Relaxed crystal structures

AlV2O6(OH) (Cmmm), relaxed in r2SCAN:
{"group": "Cmmm", "cell": {"a": 7.039, "b": 14.756, "c": 7.625}, "sites": [["Al", "4f", 0.25, 0.25, 0.5], ["V", "8n", 0, 0.1191, 0.2266], ["O", "16r", 0.1883, 0.1629, 0.3238], ["O", "4k", 0, 0, 0.2515], ["O", "4i", 0, 0.1446, 0], ["O", "4j", 0, 0.2927, 0.5], ["H", "4j", 0, 0.3578, 0.5]]}

Ba2V2O7 (C2/c), relaxed in LAK:
{"group": "C2/c", "cell": {"a": 13.202, "b": 7.398, "c": 7.418, "beta": 88.4}, "sites": [["Ba", "8f", 0.3521, 0.1454, 0.1482], ["V", "8f", 0.1008, 0.1695, 0.368], ["O", "8f", 0.0561, 0.3147, 0.5306], ["O", "8f", 0.184, 1.0202, 0.4478], ["O", "8f", 0.1632, 0.3024, 0.215], ["O", "4e", 0, 0.0558, 0.25]]}

Al5V5O20·H2O (P1), relaxed in r2SCAN:
{"group": "P1", "cell": {"a": 9.647, "b": 9.663, "c": 7.922, "alpha": 65.59, "beta": 66.13, "gamma": 80.59}, "sites": [["Al", "1a", 0, 0, 0], ["Al", "1a", 0.2011, 0.3976, 0.1992], ["Al", "1a", 0.401, 0.7982, 0.4012], ["Al", "1a", 0.6012, 0.1991, 0.5989], ["Al", "1a", 0.8014, 0.5983, 0.7995], ["V", "1a", 0.301, 0.0978, 0.0493], ["V", "1a", 0.5005, 0.4989, 0.2492], ["V", "1a", 0.7007, 0.8982, 0.4499], ["V", "1a", 0.9017, 0.2984, 0.6481], ["V", "1a", 0.1008, 0.6985, 0.8522], ["O", "1a", 0.1555, 0.0231, 0.0455], ["O", "1a", 0.3545, 0.4234, 0.2476], ["O", "1a", 0.5536, 0.8191, 0.4548], ["O", "1a", 0.751, 0.2275, 0.6505], ["O", "1a", 0.9542, 0.6244, 0.8492], ["O", "1a", 0.8347, 0.9584, 0.2157], ["O", "1a", 0.0377, 0.3633, 0.4144], ["O", "1a", 0.2347, 0.767, 0.6149], ["O", "1a", 0.4385, 0.1549, 0.8167], ["O", "1a", 0.6371, 0.5613, 0.0153], ["O", "1a", 0.037, 0.8438, 0.9306], ["O", "1a", 0.2422, 0.2502, 0.114], ["O", "1a", 0.4363, 0.6467, 0.3244], ["O", "1a", 0.6388, 0.0482, 0.5192], ["O", "1a", 0.8396, 0.4487, 0.7193], ["O", "1a", 0.9734, 0.1662, 0.8137], ["O", "1a", 0.1773, 0.5634, 1.008], ["O", "1a", 0.3723, 0.9644, 0.2157], ["O", "1a", 0.5732, 0.3639, 0.4107], ["O", "1a", 0.7792, 0.7687, 0.6118], ["O", "1a", 0.0066, 0.0151, 0.502], ["H", "1a", 0.0999, 0.9632, 0.5073], ["H", "1a", 0.9355, 0.9334, 0.5583]]}

Ga5V5O20·H2O (P1), relaxed in r2SCAN:
{"group": "P1", "cell": {"a": 9.866, "b": 8.941, "c": 7.957, "alpha": 66.18, "beta": 60.96, "gamma": 80.8}, "sites": [["Ga", "1a", 0, 0, 0], ["Ga", "1a", 0.2115, 0.4021, 0.197], ["Ga", "1a", 0.3918, 0.8039, 0.394], ["Ga", "1a", 0.6071, 0.2078, 0.5961], ["Ga", "1a", 0.8122, 0.6335, 0.7822], ["V", "1a", 0.2989, 0.1003, 0.0428], ["V", "1a", 0.5082, 0.4972, 0.2453], ["V", "1a", 0.6904, 0.894, 0.4536], ["V", "1a", 0.9032, 0.3054, 0.6516], ["V", "1a", 0.0997, 0.6852, 0.8597], ["O", "1a", 0.185, 0.03, -0.018], ["O", "1a", 0.3941, 0.4138, 0.1954], ["O", "1a", 0.5669, 0.8474, 0.3876], ["O", "1a", 0.7865, 0.217, 0.6055], ["O", "1a", 0.9827, 0.5875, 0.8306], ["O", "1a", 0.8403, 1.0182, 0.2345], ["O", "1a", 0.0453, 0.4307, 0.4212], ["O", "1a", 0.2174, 0.8249, 0.6173], ["O", "1a", 0.4401, 0.2334, 0.8221], ["O", "1a", 0.6406, 0.6354, 0.0217], ["O", "1a", -0.0072, 0.791, 1.0145], ["O", "1a", 0.1899, 0.1965, 0.2099], ["O", "1a", 0.3935, 0.5942, 0.4086], ["O", "1a", 0.5981, -0.0033, 0.6169], ["O", "1a", 0.8012, 0.4142, 0.7983], ["O", "1a", 0.9886, 0.146, 0.7696], ["O", "1a", 0.2085, 0.5485, 0.9595], ["O", "1a", 0.3831, 0.9389, 0.1574], ["O", "1a", 0.603, 0.3475, 0.3587], ["O", "1a", 0.7599, 0.7183, 0.569], ["O", "1a", -0.1035, -0.1104, 0.6658], ["H", "1a", 0.006, 0.9184, 0.5997], ["H", "1a", 0.843, 0.9919, 0.6567]]}

Ga5V4O16(PO4)·H2O (P1), relaxed in r2SCAN:
{"group": "P1", "cell": {"a": 9.508, "b": 8.994, "c": 7.882, "alpha": 65.32, "beta": 62.23, "gamma": 77.92}, "sites": [["Ga", "1a", 0, 0, 0], ["Ga", "1a", 0.2127, 0.3915, 0.2135], ["Ga", "1a", 0.3991, 0.7787, 0.3974], ["Ga", "1a", 0.5961, 0.2154, 0.5871], ["Ga", "1a", 0.7843, 0.6253, 0.8278], ["V", "1a", 0.3085, 0.0914, 0.052], ["P", "1a", 0.4903, 0.4836, 0.2598], ["V", "1a", 0.6902, 0.8946, 0.4503], ["V", "1a", 0.8959, 0.3101, 0.649], ["V", "1a", 0.1069, 0.6768, 0.8612], ["O", "1a", 0.1763, 0.0113, 1.0275], ["O", "1a", 0.3871, 0.3728, 0.2612], ["O", "1a", 0.5713, 0.7868, 0.4347], ["O", "1a", 0.7746, 0.2118, 0.6189], ["O", "1a", 0.9652, 0.5818, 0.869], ["O", "1a", 0.8146, 0.019, 0.2125], ["O", "1a", 0.0291, 0.4311, 0.414], ["O", "1a", 0.2173, 0.8003, 0.6126], ["O", "1a", 0.4249, 0.2289, 0.82], ["O", "1a", 0.5837, 0.6023, 0.0412], ["O", "1a", 1.0141, 0.7935, 0.0054], ["O", "1a", 0.2052, 0.1862, 0.2219], ["O", "1a", 0.3806, 0.581, 0.3955], ["O", "1a", 0.5789, 1.0155, 0.5884], ["O", "1a", 0.7906, 0.4253, 0.7898], ["O", "1a", 1.0011, 0.1583, 0.7633], ["O", "1a", 0.227, 0.5364, 0.9619], ["O", "1a", 0.4266, 0.9355, 0.1437], ["O", "1a", 0.6087, 0.3767, 0.3456], ["O", "1a", 0.8007, 0.7606, 0.5683], ["O", "1a", 0.7548, 0.8591, 0.8779], ["H", "1a", -0.2072, 0.9628, 0.7645], ["H", "1a", 0.6431, 0.8787, 0.958]]}

Be2Ga2V6O20·H2O (P1), relaxed in r2SCAN:
{"group": "P1", "cell": {"a": 9.432, "b": 9.356, "c": 7.643, "alpha": 67.4, "beta": 65.58, "gamma": 78.98}, "sites": [["Ga", "1a", 0, 0, 0], ["Ga", "1a", 0.7794, 0.6218, 0.8205], ["Be", "1a", 0.4097, 0.7908, 0.4073], ["Be", "1a", 0.5942, 0.1843, 0.6254], ["V", "1a", 0.3144, 0.0742, 0.0714], ["V", "1a", 0.4962, 0.4803, 0.2948], ["V", "1a", 0.6863, 0.9042, 0.4485], ["V", "1a", 0.8884, 0.2984, 0.6483], ["V", "1a", 0.1246, 0.6832, 0.8378], ["V", "1a", 0.2047, 0.3904, 0.2166], ["O", "1a", 0.1378, 0.0495, 0.0782], ["O", "1a", 0.2999, 0.456, 0.3162], ["O", "1a", 0.5152, 0.8667, 0.4614], ["O", "1a", 0.7243, 0.2469, 0.6651], ["O", "1a", 0.9598, 0.6223, 0.8617], ["O", "1a", 0.8082, -0.0206, 0.1962], ["O", "1a", 0.0138, 0.3718, 0.3743], ["O", "1a", 0.2414, 0.7466, 0.5956], ["O", "1a", 0.4375, 0.1465, 0.8342], ["O", "1a", 0.6156, 0.5174, 0.0465], ["O", "1a", 0.0842, 0.8216, -0.0557], ["O", "1a", 0.285, 0.215, 0.1981], ["O", "1a", 0.4876, 0.6302, 0.3641], ["O", "1a", 0.6591, 0.0273, 0.5771], ["O", "1a", 0.857, 0.4389, 0.7423], ["O", "1a", 0.9869, 0.1454, 0.765], ["O", "1a", 0.2204, 0.5184, 0.9788], ["O", "1a", 0.3899, 0.9104, 0.1952], ["O", "1a", 0.5528, 0.3181, 0.4427], ["O", "1a", 0.7689, 0.7378, 0.5714], ["O", "1a", 0.7066, 0.8187, 0.9067], ["H", "1a", 0.6875, 0.906, 0.7929], ["H", "1a", 0.6138, 0.8141, 1.0281]]}

Ga5V4O16(AsO4)·H2O (P1), relaxed in r2SCAN:
{"group": "P1", "cell": {"a": 9.577, "b": 9.091, "c": 7.903, "alpha": 65.58, "beta": 62.54, "gamma": 78.34}, "sites": [["Ga", "1a", 0, 0, 0], ["Ga", "1a", 0.185, 0.3745, 0.2367], ["Ga", "1a", 0.3958, 0.7845, 0.4153], ["Ga", "1a", 0.6047, 0.1957, 0.6168], ["Ga", "1a", 0.7889, 0.6111, 0.8213], ["V", "1a", 0.3002, 0.0829, 0.0593], ["V", "1a", 0.485, 0.4663, 0.2783], ["V", "1a", 0.701, 0.8913, 0.4534], ["As", "1a", 0.891, 0.2951, 0.672], ["V", "1a", 0.098, 0.6766, 0.8741], ["O", "1a", 0.1846, -0.0012, 0.0141], ["O", "1a", 0.3509, 0.3547, 0.2978], ["O", "1a", 0.5742, 0.8002, 0.4321], ["O", "1a", 0.7762, 0.1743, 0.6717], ["O", "1a", 0.9699, 0.5833, 0.8569], ["O", "1a", 0.8242, 0.0192, 0.2193], ["O", "1a", -0.0017, 0.4159, 0.4294], ["O", "1a", 0.2204, 0.8001, 0.6359], ["O", "1a", 0.4269, 0.216, 0.8355], ["O", "1a", 0.5876, 0.5815, 0.0304], ["O", "1a", -0.0049, 0.7973, 0.0084], ["O", "1a", 0.1818, 0.1797, 0.2204], ["O", "1a", 0.3839, 0.5876, 0.4137], ["O", "1a", 0.5974, -0.0008, 0.6076], ["O", "1a", 0.78, 0.405, 0.8126], ["O", "1a", 0.0167, 0.1649, 0.76], ["O", "1a", 0.204, 0.5353, 0.9938], ["O", "1a", 0.4099, 0.9329, 0.166], ["O", "1a", 0.614, 0.3485, 0.3764], ["O", "1a", 0.8088, 0.7463, 0.5624], ["O", "1a", 0.7436, 0.8328, 0.8967], ["H", "1a", 0.7852, 0.9391, 0.7985], ["H", "1a", 0.6312, 0.8497, 0.9636]]}

Ga5V4O16(PO4)·H2O (P1), relaxed in HSEsol:
{"group": "P1", "cell": {"a": 9.503, "b": 9.074, "c": 7.876, "alpha": 65.37, "beta": 63.02, "gamma": 78.11}, "sites": [["Ga", "1a", 0, 0, 0], ["Ga", "1a", 0.2105, 0.3899, 0.214], ["Ga", "1a", 0.3996, 0.7782, 0.395], ["Ga", "1a", 0.5962, 0.2132, 0.5873], ["Ga", "1a", 0.782, 0.6241, 0.8278], ["V", "1a", 0.3092, 0.0897, 0.0503], ["P", "1a", 0.4911, 0.4822, 0.2588], ["V", "1a", 0.6906, 0.8945, 0.4489], ["V", "1a", 0.8943, 0.3091, 0.6506], ["V", "1a", 0.1064, 0.6781, 0.8576], ["O", "1a", 0.1721, 0.015, 0.0323], ["O", "1a", 0.3818, 0.3778, 0.2636], ["O", "1a", 0.5676, 0.7949, 0.4338], ["O", "1a", 0.7688, 0.2135, 0.6278], ["O", "1a", 0.9622, 0.59, 0.8672], ["O", "1a", 0.8177, 0.0076, 0.2146], ["O", "1a", 0.0275, 0.4176, 0.4163], ["O", "1a", 0.2198, 0.7887, 0.6114], ["O", "1a", 0.4247, 0.2173, 0.8186], ["O", "1a", 0.5864, 0.5919, 0.0401], ["O", "1a", 0.0219, 0.8028, -0.0148], ["O", "1a", 0.2164, 0.189, 0.2104], ["O", "1a", 0.3898, 0.5843, 0.3864], ["O", "1a", 0.5879, 0.0186, 0.5771], ["O", "1a", 0.7981, 0.4299, 0.7789], ["O", "1a", -0.0062, 0.1607, 0.7718], ["O", "1a", 0.2169, 0.5373, 0.9698], ["O", "1a", 0.4217, 0.933, 0.1451], ["O", "1a", 0.6047, 0.3726, 0.3499], ["O", "1a", 0.7932, 0.7591, 0.5734], ["O", "1a", 0.7434, 0.8532, 0.8846], ["H", "1a", 0.7827, 0.9569, 0.7764], ["H", "1a", 0.6325, 0.8725, 0.9633]]}

Ga5V4O16(PO4)·H2O (P1), relaxed in r2SCAN:
{"group": "P1", "cell": {"a": 9.495, "b": 9.304, "c": 7.746, "alpha": 65.04, "beta": 64.64, "gamma": 79.06}, "sites": [["Ga", "1a", 0, 0.004, 0.995], ["Ga", "1a", 0.1721, 0.3739, 0.258], ["Ga", "1a", 0.4053, 0.7813, 0.4105], ["Ga", "1a", 0.6138, 0.1901, 0.6269], ["Ga", "1a", 0.7861, 0.5862, 0.8401], ["V", "1a", 0.2955, 0.0926, 0.0577], ["V", "1a", 0.4872, 0.4536, 0.2783], ["V", "1a", 0.7111, 0.8856, 0.4668], ["P", "1a", 0.892, 0.2907, 0.6802], ["V", "1a", 0.095, 0.6762, 0.8803], ["O", "1a", 0.1812, 0.9935, 0.025], ["O", "1a", 0.3306, 0.3487, 0.3413], ["O", "1a", 0.5672, 0.8071, 0.4599], ["O", "1a", 0.7714, 0.1866, 0.7031], ["O", "1a", 0.9648, 0.5681, 0.8908], ["O", "1a", 0.8286, 0.0044, 0.225], ["O", "1a", 0.9809, 0.3907, 0.4502], ["O", "1a", 0.2234, 0.7669, 0.6342], ["O", "1a", 0.4255, 0.2093, 0.8245], ["O", "1a", 0.5803, 0.5323, 0.0193], ["O", "1a", 0.9853, 0.8232, -0.0356], ["O", "1a", 0.1793, 0.2067, 0.1895], ["O", "1a", 0.4211, 0.6002, 0.3713], ["O", "1a", 0.6308, 0.9894, 0.6275], ["O", "1a", 0.8114, 0.3963, 0.7991], ["O", "1a", 0.01, 0.1771, 0.763], ["O", "1a", 0.1916, 0.5597, 1.0331], ["O", "1a", 0.3982, 0.9573, 0.1897], ["O", "1a", 0.6181, 0.3361, 0.3797], ["O", "1a", 0.8154, 0.7345, 0.5755], ["O", "1a", 0.7212, 0.7764, 0.9479], ["H", "1a", 0.8103, 0.8141, 0.9493], ["H", "1a", 0.6825, 0.8649, 0.8539]]}
